Relaxed point defects in Cd5Se4S (P3m1)

Each is one defect in a periodic cell, named by the atoms that it adds and removes. Nearby atoms may have rearranged, and its site needn't be the most stable one. Unless it was free, the lattice is the bulk crystal's, which may come from another functional.

Li in place of one Cd atom (Cd39LiS8Se32, charge +1), relaxed in r2SCAN+rVV10:
80
Lattice="8.5622 0 0 4.2811 7.4151 0 0 0 34.9162" pbc="T T T"
Cd 2.151 3.694 0.024
Cd 6.445 3.694 0.022
Cd 4.301 7.41 0.033
Cd 8.585 7.401 0.046
S 8.563 2.449 0.747
S 4.283 2.452 0.729
S 10.712 6.15 0.739
S 6.422 6.151 0.735
Cd 4.216 2.467 3.264
Cd 8.495 2.468 3.28
Cd 6.351 6.168 3.272
Cd 10.638 6.166 3.276
Se 4.23 0.01 4.166
Se 8.511 0.01 4.177
Se 6.369 3.716 4.185
Se 10.656 3.713 4.187
Cd 4.292 0.194 6.791
Cd 8.571 0.2 6.801
Cd 6.428 3.89 6.812
Cd 10.719 3.89 6.814
S 6.414 6.356 7.524
S 10.694 6.355 7.531
S 4.275 2.636 7.57
S 8.555 2.649 7.562
Cd 6.341 6.362 10.03
Cd 10.623 6.362 10.038
Cd 4.204 2.631 10.09
Cd 8.484 2.671 10.08
Se 4.218 0.165 11.018
Se 8.502 0.198 10.981
Se 6.352 3.924 10.995
Se 10.653 3.919 10.995
Cd 4.295 0.256 13.624
Cd 8.623 0.354 13.573
Cd 6.412 4.143 13.6
Cd 10.78 4.118 13.598
Se 4.307 2.754 14.438
Se 8.576 2.853 14.392
Se 10.762 6.551 14.629
Se 6.39 6.546 14.698
Cd 4.305 2.707 17.016
Cd 8.583 2.995 16.951
Cd 10.517 6.491 17.231
Cd 6.357 6.539 17.352
Se 6.392 4 18.008
Se 10.794 4.017 17.996
Se 4.229 0.356 18.226
Se 8.486 0.619 18.231
Se 8.667 1.517 20.466
Cd 2.183 3.335 20.537
Cd 6.597 3.355 20.572
Cd 8.725 7.239 20.851
Li 4.347 6.473 21.097
Se 6.632 5.792 21.524
Se 10.675 5.716 21.636
Se 4.358 2.322 21.656
Cd 6.599 5.894 24.124
Cd 10.624 5.823 24.248
Cd 4.261 2.2 24.292
Cd 8.459 2.036 25.096
Se 4.347 6.901 25.148
Se 2.112 3.385 25.22
Se 6.366 3.511 25.227
Se 8.614 7.182 25.218
Cd 4.345 7.127 27.843
Cd 2.214 3.538 27.889
Cd 6.438 3.583 27.914
Cd 8.635 7.269 27.874
Se 8.585 2.231 28.637
Se 4.32 2.294 28.791
Se 6.5 6.023 28.792
Se 10.73 5.988 28.77
Cd 8.529 2.303 31.329
Cd 10.673 6.019 31.433
Cd 4.244 2.309 31.451
Cd 6.383 6.019 31.452
Se 6.422 3.547 32.279
Se 2.098 3.552 32.281
Se 4.258 7.288 32.29
Se 8.546 7.264 32.311

Li in place of one Cd atom (Cd39LiS8Se32, charge -1), relaxed in r2SCAN+rVV10:
80
Lattice="8.5622 0 0 4.2811 7.4151 0 0 0 34.9162" pbc="T T T"
Cd 0.036 0.027 0.053
Cd 4.314 0.029 0.069
Cd 2.175 3.732 0.071
Cd 6.459 3.734 0.069
S 8.582 2.48 0.744
S 6.438 6.194 0.741
S 10.724 6.194 0.731
S 4.302 2.487 0.752
Cd 4.251 2.447 3.338
Cd 8.529 2.375 3.327
Cd 6.331 6.182 3.322
Cd 10.728 6.185 3.313
Se 10.671 3.703 4.15
Se 8.546 7.385 4.148
Se 6.42 3.7 4.162
Se 12.821 7.394 4.294
Cd 6.536 3.782 6.843
Cd 10.687 3.752 6.835
Cd 8.58 7.406 6.835
Li 12.814 7.399 6.881
S 8.601 2.417 7.475
S 4.313 2.503 7.486
S 6.397 6.249 7.479
S 10.723 6.206 7.487
Cd 4.236 2.435 9.992
Cd 8.52 2.423 9.956
Cd 6.376 6.149 9.96
Cd 10.641 6.133 9.972
Se 6.403 3.689 10.95
Se 10.672 3.68 10.967
Se 8.53 7.395 10.97
Se 12.807 7.385 10.958
Cd 0.048 0.042 13.551
Cd 4.33 0.047 13.572
Cd 2.19 3.749 13.568
Cd 6.476 3.754 13.552
Se 4.317 2.504 14.526
Se 8.591 2.496 14.521
Se 6.45 6.207 14.522
Se 10.733 6.206 14.525
Cd 4.236 2.43 17.135
Cd 8.516 2.429 17.13
Cd 6.375 6.136 17.131
Cd 10.658 6.137 17.133
Se 6.396 3.681 18.08
Se 10.675 3.681 18.078
Se 8.534 7.388 18.078
Se 12.817 7.389 18.079
Cd 0.049 0.04 20.699
Cd 4.33 0.041 20.698
Cd 2.188 3.748 20.699
Cd 6.47 3.749 20.7
Se 4.311 2.497 21.629
Se 8.592 2.497 21.63
Se 6.452 6.205 21.63
Se 10.733 6.204 21.629
Cd 4.237 2.434 24.263
Cd 8.518 2.434 24.264
Cd 6.377 6.142 24.264
Cd 10.659 6.143 24.263
Se 6.395 3.685 25.182
Se 10.676 3.685 25.181
Se 8.535 7.393 25.182
Se 12.817 7.392 25.183
Cd 0.044 0.037 27.833
Cd 4.326 0.039 27.831
Cd 2.184 3.746 27.829
Cd 6.465 3.746 27.83
Se 4.308 2.497 28.737
Se 8.59 2.496 28.736
Se 6.45 6.203 28.737
Se 10.73 6.202 28.739
Cd 4.247 2.441 31.402
Cd 8.528 2.443 31.401
Cd 6.389 6.146 31.401
Cd 10.666 6.146 31.404
Se 6.404 3.689 32.297
Se 10.685 3.689 32.298
Se 8.543 7.399 32.297
Se 12.825 7.397 32.285

Li in place of one Cd atom (Cd89LiS18Se72, atomic moments summing to 0.7 μB), relaxed in r2SCAN+rVV10:
180
Lattice="12.8433 0 0 6.4217 11.1226 0 0 0 34.9162" pbc="T T T"
Cd 0.021 0.018 0.005
Cd 4.302 0.018 0.004
Cd 8.583 0.018 0.003
Cd 2.162 3.725 0.003
Cd 6.443 3.725 0.001
Cd 10.724 3.726 0.003
Cd 4.302 7.432 0.003
Cd 8.583 7.432 0.003
Cd 12.864 7.433 0.001
S 4.299 2.487 0.726
S 8.579 2.487 0.726
S 12.861 2.487 0.726
S 6.439 6.193 0.726
S 10.72 6.194 0.726
S 15.001 6.194 0.726
S 8.58 9.901 0.726
S 12.861 9.901 0.726
S 17.141 9.901 0.727
Cd 4.267 2.459 3.265
Cd 8.547 2.459 3.264
Cd 12.829 2.459 3.264
Cd 6.407 6.166 3.264
Cd 10.688 6.167 3.264
Cd 14.969 6.166 3.264
Cd 8.548 9.874 3.264
Cd 12.828 9.874 3.264
Cd 17.109 9.873 3.265
Se 6.411 3.698 4.171
Se 10.692 3.698 4.169
Se 14.974 3.698 4.17
Se 8.552 7.405 4.17
Se 12.833 7.406 4.171
Se 17.114 7.405 4.171
Se 10.692 11.113 4.171
Se 14.973 11.113 4.17
Se 19.254 11.113 4.17
Cd 0.021 0.018 6.82
Cd 4.303 0.019 6.821
Cd 8.584 0.018 6.821
Cd 2.162 3.726 6.82
Cd 6.444 3.726 6.821
Cd 10.725 3.726 6.82
Cd 4.303 7.433 6.822
Cd 8.584 7.433 6.82
Cd 12.865 7.433 6.821
S 4.299 2.487 7.543
S 8.58 2.487 7.542
S 12.861 2.487 7.542
S 6.439 6.194 7.543
S 10.72 6.194 7.542
S 15.001 6.194 7.543
S 8.58 9.902 7.542
S 12.861 9.902 7.543
S 17.142 9.902 7.543
Cd 4.266 2.458 10.084
Cd 8.548 2.459 10.083
Cd 12.828 2.457 10.082
Cd 6.407 6.166 10.084
Cd 10.687 6.165 10.083
Cd 14.968 6.164 10.084
Cd 8.545 9.873 10.083
Cd 12.828 9.875 10.083
Cd 17.109 9.874 10.084
Se 6.411 3.697 10.99
Se 10.693 3.698 10.991
Se 14.972 3.696 10.991
Se 8.551 7.405 10.991
Se 12.832 7.405 10.986
Se 17.113 7.404 10.987
Se 10.691 11.113 10.988
Se 14.972 11.114 10.99
Se 19.253 11.113 10.988
Cd 0.03 0.027 13.636
Cd 4.306 0.028 13.635
Cd 8.598 0.032 13.637
Cd 2.168 3.725 13.639
Cd 6.459 3.736 13.637
Cd 10.741 3.731 13.639
Cd 4.315 7.441 13.634
Cd 8.593 7.445 13.638
Cd 12.875 7.442 13.632
Se 4.311 2.495 14.54
Se 8.593 2.497 14.548
Se 6.449 6.203 14.544
Se 10.731 6.202 14.538
Se 15.01 6.198 14.532
Se 8.585 9.911 14.544
Se 12.87 9.912 14.53
Se 17.15 9.907 14.538
Se 12.869 2.488 14.552
Cd 12.83 2.388 17.207
Cd 4.264 2.454 17.191
Cd 8.575 2.463 17.201
Cd 6.415 6.186 17.196
Cd 10.695 6.171 17.187
Cd 14.974 6.161 17.179
Cd 8.488 9.907 17.196
Cd 12.834 9.886 17.177
Cd 17.166 9.905 17.191
Se 6.422 3.705 18.073
Se 10.72 3.708 18.1
Se 14.97 3.696 18.084
Se 8.567 7.423 18.09
Se 12.845 7.417 18.088
Se 17.113 7.419 18.084
Se 10.689 11.107 18.082
Se 14.988 11.113 18.084
Se 19.252 11.108 18.202
Cd 4.26 0.011 20.734
Cd 8.65 0.018 20.736
Li 12.841 0.003 20.706
Cd 2.13 3.691 20.737
Cd 6.479 3.754 20.713
Cd 8.605 7.531 20.745
Cd 12.887 7.462 20.736
Cd 17.148 7.492 20.735
Cd 10.827 3.723 20.757
Se 12.889 2.353 21.577
Se 4.324 2.503 21.612
Se 8.618 2.509 21.612
Se 6.456 6.223 21.612
Se 10.725 6.215 21.617
Se 15.015 6.184 21.613
Se 12.87 9.939 21.614
Se 8.482 9.999 21.577
Se 17.228 9.953 21.588
Cd 12.834 2.439 24.182
Cd 4.27 2.46 24.247
Cd 8.56 2.465 24.249
Cd 6.408 6.176 24.248
Cd 14.97 6.158 24.25
Cd 8.533 9.886 24.181
Cd 12.827 9.888 24.249
Cd 17.107 9.874 24.191
Cd 10.686 6.173 24.255
Se 6.418 3.704 25.164
Se 10.717 3.698 25.155
Se 14.965 3.687 25.16
Se 8.552 7.428 25.16
Se 12.838 7.415 25.164
Se 17.11 7.414 25.163
Se 10.678 11.111 25.16
Se 14.982 11.117 25.163
Se 19.246 11.108 25.169
Cd 0.024 0.023 27.794
Cd 4.302 0.023 27.798
Cd 8.593 0.025 27.802
Cd 2.164 3.727 27.799
Cd 6.452 3.734 27.806
Cd 10.739 3.731 27.794
Cd 4.307 7.442 27.802
Cd 8.589 7.449 27.8
Cd 12.872 7.443 27.806
Se 4.305 2.493 28.715
Se 8.591 2.495 28.716
Se 12.867 2.489 28.724
Se 6.445 6.203 28.717
Se 10.724 6.201 28.712
Se 15.006 6.196 28.716
Se 8.583 9.912 28.726
Se 12.865 9.912 28.717
Se 17.146 9.906 28.725
Cd 4.266 2.458 31.358
Cd 8.549 2.459 31.36
Cd 12.828 2.457 31.365
Cd 6.406 6.166 31.361
Cd 10.687 6.166 31.356
Cd 14.968 6.164 31.36
Cd 8.546 9.873 31.367
Cd 12.827 9.874 31.361
Cd 17.108 9.872 31.365
Se 6.411 3.697 32.267
Se 10.692 3.7 32.27
Se 14.974 3.697 32.27
Se 8.552 7.403 32.27
Se 12.832 7.405 32.266
Se 17.113 7.403 32.27
Se 10.692 11.114 32.271
Se 14.971 11.114 32.27
Se 19.253 11.112 32.273
